Relaxed crystal structures

ScF3 (P-31c), relaxed in r2SCAN:
{"group": "P-31c", "cell": {"a": 5.185, "c": 9.599}, "sites": [["Sc", "2b", 0, 0, 0], ["Sc", "2c", "1/3", "2/3", 0.25], ["F", "12i", 0.2903, 0.3353, 0.1238]]}

ScF3 (P6322), relaxed in r2SCAN:
{"group": "P6_322", "cell": {"a": 5.242, "c": 14.319}, "sites": [["Sc", "2b", 0, 0, 0.25], ["Sc", "4f", "1/3", "2/3", 0.0834], ["F", "6g", 0.3881, 0, 0], ["F", "12i", 0.2824, 0.3302, 0.1655]]}

ScF3 (Pnna), relaxed in r2SCAN:
{"group": "Pnna", "cell": {"a": 5.527, "b": 5.19, "c": 9.044}, "sites": [["Sc", "4c", 0.25, 0, 0.0919], ["F", "4d", 0.1499, 0.25, 0.25], ["F", "8e", 0.5637, 0.1983, 0.0651]]}
